Relaxed structures from a DFT study of an ordered alloy with C on 1 of 8 Ga sites in GaAs (F-43m); neutral Ga7CAs8 cell of symmetry F-43m, in tension along [111]

They can include metastable forms, forms that only their symmetry keeps from distorting, and reference structures, such as a clean host or a free molecule. Many lattices were held, and may come from another functional.

The crystal with its guest (Ga7CAs8), relaxed in r2SCAN with its tensile strain held at 1% and its other strains free:
{"group": "R3m", "cell": {"a": 7.863, "c": 19.494}, "sites": [["As", "3a", 0, 0, 0.1138], ["As", "3a", 0, 0, 0.6244], ["As", "9b", 0.03, 0.515, 0.6285], ["As", "9b", 0.1667, 0.3334, 0.4581], ["C", "3a", 0, 0, 0.9998], ["Ga", "3a", 0, 0, 0.5001], ["Ga", "9b", 0.1668, 0.3337, 0.3337], ["Ga", "9b", 0.167, 0.334, 0.8336]]}

The crystal with its guest (Ga7CAs8), relaxed in r2SCAN with its tensile strain held at 2.5% and its other strains free:
{"group": "R3m", "cell": {"a": 7.838, "c": 19.784}, "sites": [["As", "3a", 0, 0, 0.1143], ["As", "3a", 0, 0, 0.6236], ["As", "9b", 0.0305, 0.5152, 0.6281], ["As", "9b", 0.167, 0.334, 0.4579], ["C", "3a", 0, 0, 0.9991], ["Ga", "3a", 0, 0, 0.4999], ["Ga", "9b", 0.1673, 0.3347, 0.3344], ["Ga", "9b", 0.1674, 0.3348, 0.8341]]}

The crystal with its guest (Ga7CAs8), relaxed in r2SCAN with its tensile strain held at 5% and its other strains free:
{"group": "R3m", "cell": {"a": 7.797, "c": 20.266}, "sites": [["As", "3a", 0, 0, 0.117], ["As", "3a", 0, 0, 0.6223], ["As", "9b", 0.0323, 0.5162, 0.6274], ["As", "9b", 0.1675, 0.3349, 0.4574], ["C", "3a", 0, 0, 0.9967], ["Ga", "3a", 0, 0, 0.4997], ["Ga", "9b", 0.1677, 0.3355, 0.8349], ["Ga", "9b", 0.1683, 0.3365, 0.3352]]}

The crystal with its guest (Ga7CAs8), relaxed in r2SCAN with its tensile strain held at 7.5% and its other strains free:
{"group": "R3m", "cell": {"a": 7.763, "c": 20.749}, "sites": [["As", "3a", 0, 0, 0.1243], ["As", "3a", 0, 0, 0.6205], ["As", "9b", 0.0355, 0.5178, 0.6265], ["As", "9b", 0.1683, 0.3367, 0.4567], ["C", "3a", 0, 0, 0.9914], ["Ga", "3a", 0, 0, 0.4984], ["Ga", "9b", 0.1672, 0.3345, 0.8364], ["Ga", "9b", 0.1697, 0.3395, 0.3356]]}

The crystal with its guest (Ga7CAs8), relaxed in r2SCAN with its tensile strain held at 6.25% and its other strains free:
{"group": "R3m", "cell": {"a": 7.78, "c": 20.508}, "sites": [["As", "3a", 0, 0, 0.1204], ["As", "3a", 0, 0, 0.6212], ["As", "9b", 0.0339, 0.5169, 0.627], ["As", "9b", 0.1679, 0.3358, 0.457], ["C", "3a", 0, 0, 0.9941], ["Ga", "3a", 0, 0, 0.4989], ["Ga", "9b", 0.1675, 0.335, 0.8357], ["Ga", "9b", 0.169, 0.3381, 0.3354]]}

The crystal with its guest (Ga7CAs8), relaxed in r2SCAN with its tensile strain held at 10% and its other strains free:
{"group": "R3m", "cell": {"a": 7.741, "c": 21.232}, "sites": [["As", "3a", 0, 0, 0.1304], ["As", "3a", 0, 0, 0.6193], ["As", "9b", 0.0385, 0.5192, 0.6259], ["As", "9b", 0.1689, 0.3378, 0.4563], ["C", "3a", 0, 0, 0.9852], ["Ga", "3a", 0, 0, 0.4972], ["Ga", "9b", 0.0005, 0.5002, 0.5044], ["Ga", "9b", 0.1711, 0.3421, 0.336]]}

The crystal with its guest (Ga7CAs8), relaxed in r2SCAN with its tensile strain held at 12.5% and its other strains free:
{"group": "R3m", "cell": {"a": 7.75, "c": 21.714}, "sites": [["As", "3a", 0, 0, 0.1357], ["As", "3a", 0, 0, 0.6207], ["As", "9b", 0.0407, 0.5203, 0.6251], ["As", "9b", 0.1691, 0.3381, 0.4577], ["C", "3a", 0, 0, 0.9712], ["Ga", "3a", 0, 0, 0.4979], ["Ga", "9b", 0.0005, 0.5002, 0.5051], ["Ga", "9b", 0.1711, 0.3422, 0.3369]]}

The crystal with its guest (Ga7CAs8), relaxed in r2SCAN with its tensile strain held at 11.87% and its other strains free:
{"group": "R3m", "cell": {"a": 7.749, "c": 21.592}, "sites": [["As", "3a", 0, 0, 0.1351], ["As", "3a", 0, 0, 0.6205], ["As", "9b", 0.0405, 0.5202, 0.6252], ["As", "9b", 0.169, 0.338, 0.4575], ["C", "3a", 0, 0, 0.9728], ["Ga", "3a", 0, 0, 0.4979], ["Ga", "9b", 0.0004, 0.5002, 0.505], ["Ga", "9b", 0.1711, 0.3423, 0.3368]]}

The crystal with its guest (Ga7CAs8), relaxed in r2SCAN with its tensile strain held at 11.56% and its other strains free:
{"group": "R3m", "cell": {"a": 7.735, "c": 21.533}, "sites": [["As", "3a", 0, 0, 0.3808], ["As", "3a", 0, 0, 0.8663], ["As", "9b", 0.0051, 0.5025, 0.8768], ["As", "9b", 0.1865, 0.3731, 0.7078], ["C", "3a", 0, 0, 0.02], ["Ga", "3a", 0, 0, 0.5031], ["Ga", "9b", 0.0098, 0.5049, 0.997], ["Ga", "9b", 0.1672, 0.3344, 0.8284]]}

The crystal with its guest (Ga7CAs8), relaxed in r2SCAN with its tensile strain held at 11.56% and its other strains free:
{"group": "R3m", "cell": {"a": 7.751, "c": 21.533}, "sites": [["As", "3a", 0, 0, 0.1348], ["As", "3a", 0, 0, 0.6205], ["As", "9b", 0.0405, 0.5203, 0.6253], ["As", "9b", 0.169, 0.338, 0.4575], ["C", "3a", 0, 0, 0.9725], ["Ga", "3a", 0, 0, 0.498], ["Ga", "9b", 0.0003, 0.5001, 0.505], ["Ga", "9b", 0.1711, 0.3422, 0.3368]]}

The crystal with its guest (Ga7CAs8), relaxed in r2SCAN with its tensile strain held at 11.25% and its other strains free:
{"group": "R3m", "cell": {"a": 7.741, "c": 21.473}, "sites": [["As", "3a", 0, 0, 0.1337], ["As", "3a", 0, 0, 0.6195], ["As", "9b", 0.04, 0.52, 0.6255], ["As", "9b", 0.1691, 0.3383, 0.4568], ["C", "3a", 0, 0, 0.9784], ["Ga", "3a", 0, 0, 0.4973], ["Ga", "9b", 0.0007, 0.5004, 0.5049], ["Ga", "9b", 0.1714, 0.3428, 0.3364]]}

The crystal with its guest (Ga7CAs8), relaxed in r2SCAN with its tensile strain held at 10.63% and its other strains free:
{"group": "R3m", "cell": {"a": 7.737, "c": 21.353}, "sites": [["As", "3a", 0, 0, 0.3809], ["As", "3a", 0, 0, 0.8676], ["As", "9b", 0.0049, 0.5025, 0.8769], ["As", "9b", 0.1864, 0.3728, 0.7077], ["C", "3a", 0, 0, 0.0178], ["Ga", "3a", 0, 0, 0.503], ["Ga", "9b", 0.0094, 0.5047, 0.9972], ["Ga", "9b", 0.167, 0.3341, 0.8285]]}

The crystal with its guest (Ga7CAs8), relaxed in r2SCAN with its tensile strain held at 15% and its other strains free:
{"group": "R3m", "cell": {"a": 7.744, "c": 22.197}, "sites": [["As", "3a", 0, 0, 0.3788], ["As", "3a", 0, 0, 0.8624], ["As", "9b", 0.005, 0.5025, 0.8754], ["As", "9b", 0.1871, 0.3742, 0.7086], ["C", "3a", 0, 0, 0.0311], ["Ga", "3a", 0, 0, 0.5025], ["Ga", "9b", 0.0095, 0.5048, 0.9964], ["Ga", "9b", 0.1672, 0.3344, 0.828]]}

The crystal with its guest (Ga7CAs8), relaxed in r2SCAN with its tensile strain held at 17.5% and its other strains free:
{"group": "R3m", "cell": {"a": 7.742, "c": 22.679}, "sites": [["As", "3a", 0, 0, 0.1408], ["As", "3a", 0, 0, 0.6216], ["As", "9b", 0.0413, 0.5206, 0.6245], ["As", "9b", 0.1693, 0.3386, 0.4582], ["C", "3a", 0, 0, 0.9687], ["Ga", "3a", 0, 0, 0.4962], ["Ga", "9b", 0.0034, 0.5017, 0.5054], ["Ga", "9b", 0.1716, 0.3431, 0.3361]]}

The crystal with its guest (Ga7CAs8), relaxed in r2SCAN with its tensile strain held at 22.5% and its other strains free:
{"group": "R3m", "cell": {"a": 7.74, "c": 23.644}, "sites": [["As", "3a", 0, 0, 0.1439], ["As", "3a", 0, 0, 0.6228], ["As", "9b", 0.0416, 0.5208, 0.6248], ["As", "9b", 0.1704, 0.3407, 0.4596], ["C", "3a", 0, 0, 0.9689], ["Ga", "3a", 0, 0, 0.4921], ["Ga", "9b", 0.0049, 0.5025, 0.5055], ["Ga", "9b", 0.1717, 0.3434, 0.3342]]}

The crystal with its guest (Ga7CAs8), relaxed in r2SCAN with its tensile strain held at 20% and its other strains free:
{"group": "R3m", "cell": {"a": 7.737, "c": 23.162}, "sites": [["As", "3a", 0, 0, 0.3779], ["As", "3a", 0, 0, 0.8578], ["As", "9b", 0.0064, 0.5032, 0.8746], ["As", "9b", 0.1874, 0.3747, 0.7088], ["C", "3a", 0, 0, 0.0313], ["Ga", "3a", 0, 0, 0.5058], ["Ga", "9b", 0.0103, 0.5051, 0.9979], ["Ga", "9b", 0.1687, 0.3373, 0.8278]]}

The crystal with its guest (Ga7CAs8), relaxed in PBEsol with its tensile strain held at 1% and its other strains free:
{"group": "R3m", "cell": {"a": 7.841, "c": 19.444}, "sites": [["As", "3a", 0, 0, 0.1123], ["As", "3a", 0, 0, 0.6246], ["As", "9b", 0.0328, 0.5164, 0.6288], ["As", "9b", 0.1667, 0.3335, 0.4582], ["C", "3a", 0, 0, 0.9998], ["Ga", "3a", 0, 0, 0.5002], ["Ga", "9b", 0.0003, 0.5001, 0.0003], ["Ga", "9b", 0.1673, 0.3347, 0.8337]]}

The crystal with its guest (Ga7CAs8), relaxed in PBEsol with its tensile strain held at 2.5% and its other strains free:
{"group": "R3m", "cell": {"a": 7.816, "c": 19.733}, "sites": [["As", "3a", 0, 0, 0.3763], ["As", "3a", 0, 0, 0.8879], ["As", "9b", 0.0008, 0.5004, 0.8754], ["As", "9b", 0.1832, 0.3663, 0.7049], ["C", "3a", 0, 0, 0.0007], ["Ga", "3a", 0, 0, 0.4999], ["Ga", "9b", 0.0007, 0.5004, 0.9989], ["Ga", "9b", 0.0024, 0.5012, 0.4992]]}

The crystal with its guest (Ga7CAs8), relaxed in PBEsol with its tensile strain held at 5% and its other strains free:
{"group": "R3m", "cell": {"a": 7.775, "c": 20.214}, "sites": [["As", "3a", 0, 0, 0.1134], ["As", "3a", 0, 0, 0.6221], ["As", "9b", 0.0341, 0.517, 0.628], ["As", "9b", 0.1677, 0.3355, 0.4575], ["C", "3a", 0, 0, 0.9977], ["Ga", "3a", 0, 0, 0.4996], ["Ga", "9b", 0.1681, 0.3362, 0.3354], ["Ga", "9b", 0.1685, 0.3371, 0.8349]]}

The crystal with its guest (Ga7CAs8), relaxed in PBEsol with its tensile strain held at 7.5% and its other strains free:
{"group": "R3m", "cell": {"a": 7.74, "c": 20.695}, "sites": [["As", "3a", 0, 0, 0.1199], ["As", "3a", 0, 0, 0.62], ["As", "9b", 0.0365, 0.5182, 0.6272], ["As", "9b", 0.1687, 0.3375, 0.4568], ["C", "3a", 0, 0, 0.9929], ["Ga", "3a", 0, 0, 0.498], ["Ga", "9b", 0.1683, 0.3365, 0.8365], ["Ga", "9b", 0.1696, 0.3392, 0.3358]]}

The crystal with its guest (Ga7CAs8), relaxed in PBEsol with its tensile strain held at 6.25% and its other strains free:
{"group": "R3m", "cell": {"a": 7.756, "c": 20.455}, "sites": [["As", "3a", 0, 0, 0.3788], ["As", "3a", 0, 0, 0.8839], ["As", "9b", 0.0029, 0.5015, 0.8761], ["As", "9b", 0.1842, 0.3684, 0.7058], ["C", "3a", 0, 0, 0.0044], ["Ga", "3a", 0, 0, 0.501], ["Ga", "9b", 0.0036, 0.5018, 0.4977], ["Ga", "9b", 0.0043, 0.5022, 0.9976]]}

The crystal with its guest (Ga7CAs8), relaxed in PBEsol with its tensile strain held at 10% and its other strains free:
{"group": "R3m", "cell": {"a": 7.708, "c": 21.177}, "sites": [["As", "3a", 0, 0, 0.3817], ["As", "3a", 0, 0, 0.8727], ["As", "9b", 0.0061, 0.503, 0.8771], ["As", "9b", 0.1864, 0.3728, 0.707], ["C", "3a", 0, 0, 0.0135], ["Ga", "3a", 0, 0, 0.5032], ["Ga", "9b", 0.0014, 0.5007, 0.4949], ["Ga", "9b", 0.0088, 0.5044, 0.9972]]}

The crystal with its guest (Ga7CAs8), relaxed in PBEsol with its tensile strain held at 12.5% and its other strains free:
{"group": "R3m", "cell": {"a": 7.708, "c": 21.658}, "sites": [["As", "3a", 0, 0, 0.1339], ["As", "3a", 0, 0, 0.6188], ["As", "9b", 0.0416, 0.5208, 0.6254], ["As", "9b", 0.17, 0.34, 0.4568], ["C", "3a", 0, 0, 0.9752], ["Ga", "3a", 0, 0, 0.4969], ["Ga", "9b", 0.0002, 0.5001, 0.5062], ["Ga", "9b", 0.1716, 0.3432, 0.3367]]}

The crystal with its guest (Ga7CAs8), relaxed in PBEsol with its tensile strain held at 15% and its other strains free:
{"group": "R3m", "cell": {"a": 7.702, "c": 22.139}, "sites": [["As", "3a", 0, 0, 0.3803], ["As", "3a", 0, 0, 0.8645], ["As", "9b", 0.0062, 0.5031, 0.8759], ["As", "9b", 0.1874, 0.3748, 0.7086], ["C", "3a", 0, 0, 0.0293], ["Ga", "3a", 0, 0, 0.5022], ["Ga", "9b", 0.0092, 0.5046, 0.9963], ["Ga", "9b", 0.1669, 0.3339, 0.827]]}

The crystal with its guest (Ga7CAs8), relaxed in PBEsol with its tensile strain held at 13.75% and its other strains free:
{"group": "R3m", "cell": {"a": 7.712, "c": 21.899}, "sites": [["As", "3a", 0, 0, 0.1346], ["As", "3a", 0, 0, 0.6199], ["As", "9b", 0.0413, 0.5206, 0.6249], ["As", "9b", 0.1695, 0.339, 0.4574], ["C", "3a", 0, 0, 0.9712], ["Ga", "3a", 0, 0, 0.4982], ["Ga", "9b", 0.0002, 0.5001, 0.5059], ["Ga", "9b", 0.171, 0.342, 0.3371]]}

The crystal with its guest (Ga7CAs8), relaxed in PBEsol with its tensile strain held at 13.13% and its other strains free:
{"group": "R3m", "cell": {"a": 7.712, "c": 21.779}, "sites": [["As", "3a", 0, 0, 0.1342], ["As", "3a", 0, 0, 0.6196], ["As", "9b", 0.0414, 0.5207, 0.6251], ["As", "9b", 0.1696, 0.3393, 0.4572], ["C", "3a", 0, 0, 0.9726], ["Ga", "3a", 0, 0, 0.4978], ["Ga", "9b", 0.0001, 0.5001, 0.506], ["Ga", "9b", 0.1712, 0.3424, 0.337]]}

The crystal with its guest (Ga7CAs8), relaxed in PBEsol with its tensile strain held at 17.5% and its other strains free:
{"group": "R3m", "cell": {"a": 7.687, "c": 22.62}, "sites": [["As", "3a", 0, 0, 0.3803], ["As", "3a", 0, 0, 0.8628], ["As", "9b", 0.0067, 0.5034, 0.8759], ["As", "9b", 0.1875, 0.375, 0.709], ["C", "3a", 0, 0, 0.0302], ["Ga", "3a", 0, 0, 0.5026], ["Ga", "9b", 0.0096, 0.5048, 0.9967], ["Ga", "9b", 0.1675, 0.335, 0.8265]]}

The crystal with its guest (Ga7CAs8), relaxed in PBEsol with its tensile strain held at 22.5% and its other strains free:
{"group": "R3m", "cell": {"a": 7.677, "c": 23.583}, "sites": [["As", "3a", 0, 0, 0.1422], ["As", "3a", 0, 0, 0.6201], ["As", "9b", 0.0421, 0.5211, 0.6235], ["As", "9b", 0.1701, 0.3402, 0.4591], ["C", "3a", 0, 0, 0.9675], ["Ga", "3a", 0, 0, 0.4972], ["Ga", "9b", 0.005, 0.5025, 0.5076], ["Ga", "9b", 0.1711, 0.3423, 0.3342]]}

The crystal with its guest (Ga7CAs8), relaxed in PBEsol with its tensile strain held at 25% and its other strains free:
{"group": "R3m", "cell": {"a": 7.687, "c": 24.064}, "sites": [["As", "3a", 0, 0, 0.1456], ["As", "3a", 0, 0, 0.6193], ["As", "9b", 0.0432, 0.5216, 0.6213], ["As", "9b", 0.1695, 0.339, 0.4634], ["C", "3a", 0, 0, 0.9649], ["Ga", "3a", 0, 0, 0.5008], ["Ga", "9b", 0.006, 0.503, 0.5095], ["Ga", "9b", 0.1692, 0.3384, 0.329]]}

The crystal with its guest (Ga7CAs8), relaxed in PBEsol with its tensile strain held at 20% and its other strains free:
{"group": "R3m", "cell": {"a": 7.679, "c": 23.102}, "sites": [["As", "3a", 0, 0, 0.1397], ["As", "3a", 0, 0, 0.6197], ["As", "9b", 0.0417, 0.5209, 0.6239], ["As", "9b", 0.1701, 0.3402, 0.4581], ["C", "3a", 0, 0, 0.9687], ["Ga", "3a", 0, 0, 0.4972], ["Ga", "9b", 0.0034, 0.5017, 0.5073], ["Ga", "9b", 0.1715, 0.3429, 0.3356]]}

The crystal with its guest (Ga7CAs8), relaxed in RPBE with its tensile strain held at 1% and its other strains free:
{"group": "R3m", "cell": {"a": 8.044, "c": 19.939}, "sites": [["As", "3a", 0, 0, 0.113], ["As", "3a", 0, 0, 0.6246], ["As", "9b", 0.0001, 0.5001, 0.1249], ["As", "9b", 0.0316, 0.5158, 0.6287], ["C", "3a", 0, 0, 0.9998], ["Ga", "3a", 0, 0, 0.5002], ["Ga", "9b", 0.1668, 0.3336, 0.8334], ["Ga", "9b", 0.1669, 0.3338, 0.3338]]}

The crystal with its guest (Ga7CAs8), relaxed in RPBE with its tensile strain held at 2.5% and its other strains free:
{"group": "R3m", "cell": {"a": 8.02, "c": 20.236}, "sites": [["As", "3a", 0, 0, 0.1139], ["As", "3a", 0, 0, 0.6237], ["As", "9b", 0.0326, 0.5163, 0.6284], ["As", "9b", 0.1669, 0.3338, 0.4579], ["C", "3a", 0, 0, 0.999], ["Ga", "3a", 0, 0, 0.5], ["Ga", "9b", 0.1671, 0.3342, 0.8339], ["Ga", "9b", 0.1674, 0.3349, 0.3344]]}

The crystal with its guest (Ga7CAs8), relaxed in RPBE with its tensile strain held at 5% and its other strains free:
{"group": "R3m", "cell": {"a": 7.979, "c": 20.729}, "sites": [["As", "3a", 0, 0, 0.1182], ["As", "3a", 0, 0, 0.622], ["As", "9b", 0.0353, 0.5177, 0.6276], ["As", "9b", 0.1676, 0.3352, 0.4574], ["C", "3a", 0, 0, 0.9958], ["Ga", "3a", 0, 0, 0.4991], ["Ga", "9b", 0.1674, 0.3348, 0.8349], ["Ga", "9b", 0.1687, 0.3374, 0.3351]]}

The crystal with its guest (Ga7CAs8), relaxed in RPBE with its tensile strain held at 7.5% and its other strains free:
{"group": "R3m", "cell": {"a": 7.95, "c": 21.223}, "sites": [["As", "3a", 0, 0, 0.1271], ["As", "3a", 0, 0, 0.6197], ["As", "9b", 0.04, 0.52, 0.6267], ["As", "9b", 0.1687, 0.3374, 0.4568], ["C", "3a", 0, 0, 0.9886], ["Ga", "3a", 0, 0, 0.4969], ["Ga", "9b", 0.1668, 0.3336, 0.8369], ["Ga", "9b", 0.1708, 0.3416, 0.3355]]}

The crystal with its guest (Ga7CAs8), relaxed in RPBE with its tensile strain held at 6.25% and its other strains free:
{"group": "R3m", "cell": {"a": 7.963, "c": 20.976}, "sites": [["As", "3a", 0, 0, 0.3793], ["As", "3a", 0, 0, 0.8773], ["As", "9b", 0.0031, 0.5015, 0.8763], ["As", "9b", 0.1855, 0.371, 0.7062], ["C", "3a", 0, 0, 0.0076], ["Ga", "3a", 0, 0, 0.5021], ["Ga", "9b", 0.0011, 0.5005, 0.4974], ["Ga", "9b", 0.0063, 0.5032, 0.998]]}

The crystal with its guest (Ga7CAs8), relaxed in RPBE with its tensile strain held at 10% and its other strains free:
{"group": "R3m", "cell": {"a": 7.967, "c": 21.716}, "sites": [["As", "3a", 0, 0, 0.3793], ["As", "3a", 0, 0, 0.8644], ["As", "9b", 0.0048, 0.5024, 0.8752], ["As", "9b", 0.1893, 0.3785, 0.7077], ["C", "3a", 0, 0, 0.03], ["Ga", "3a", 0, 0, 0.5025], ["Ga", "9b", 0.0097, 0.5049, 0.9967], ["Ga", "9b", 0.1667, 0.3334, 0.8284]]}

The crystal with its guest (Ga7CAs8), relaxed in RPBE with its tensile strain held at 8.75% and its other strains free:
{"group": "R3m", "cell": {"a": 7.944, "c": 21.469}, "sites": [["As", "3a", 0, 0, 0.1311], ["As", "3a", 0, 0, 0.6191], ["As", "9b", 0.0424, 0.5212, 0.6263], ["As", "9b", 0.1691, 0.3382, 0.4568], ["C", "3a", 0, 0, 0.9839], ["Ga", "3a", 0, 0, 0.4963], ["Ga", "9b", 0.0004, 0.5002, 0.5044], ["Ga", "9b", 0.1716, 0.3432, 0.3358]]}

The crystal with its guest (Ga7CAs8), relaxed in RPBE with its tensile strain held at 8.75% and its other strains free:
{"group": "R3m", "cell": {"a": 7.974, "c": 21.469}, "sites": [["As", "3a", 0, 0, 0.135], ["As", "3a", 0, 0, 0.6209], ["As", "9b", 0.0451, 0.5226, 0.6259], ["As", "9b", 0.1689, 0.3378, 0.4582], ["C", "3a", 0, 0, 0.9704], ["Ga", "3a", 0, 0, 0.4979], ["Ga", "9b", 0.1667, 0.3334, 0.8381], ["Ga", "9b", 0.1712, 0.3424, 0.3365]]}

The crystal with its guest (Ga7CAs8), relaxed in RPBE with its tensile strain held at 8.43% and its other strains free:
{"group": "R3m", "cell": {"a": 7.943, "c": 21.406}, "sites": [["As", "3a", 0, 0, 0.1302], ["As", "3a", 0, 0, 0.6191], ["As", "9b", 0.0418, 0.5209, 0.6264], ["As", "9b", 0.1691, 0.3382, 0.4567], ["C", "3a", 0, 0, 0.9854], ["Ga", "3a", 0, 0, 0.4963], ["Ga", "9b", 0.0003, 0.5001, 0.5042], ["Ga", "9b", 0.1715, 0.343, 0.3357]]}

The crystal with its guest (Ga7CAs8), relaxed in RPBE with its tensile strain held at 8.43% and its other strains free:
{"group": "R3m", "cell": {"a": 7.948, "c": 21.406}, "sites": [["As", "3a", 0, 0, 0.3809], ["As", "3a", 0, 0, 0.8684], ["As", "9b", 0.005, 0.5025, 0.8764], ["As", "9b", 0.1881, 0.3762, 0.7071], ["C", "3a", 0, 0, 0.0175], ["Ga", "3a", 0, 0, 0.5036], ["Ga", "9b", 0.0099, 0.5049, 0.9975], ["Ga", "9b", 0.1668, 0.3336, 0.8289]]}

The crystal with its guest (Ga7CAs8), relaxed in RPBE with its tensile strain held at 8.12% and its other strains free:
{"group": "R3m", "cell": {"a": 7.945, "c": 21.345}, "sites": [["As", "3a", 0, 0, 0.1292], ["As", "3a", 0, 0, 0.6193], ["As", "9b", 0.0411, 0.5205, 0.6265], ["As", "9b", 0.1689, 0.3379, 0.4567], ["C", "3a", 0, 0, 0.9868], ["Ga", "3a", 0, 0, 0.4966], ["Ga", "9b", 0.0001, 0.5001, 0.504], ["Ga", "9b", 0.1712, 0.3424, 0.3356]]}
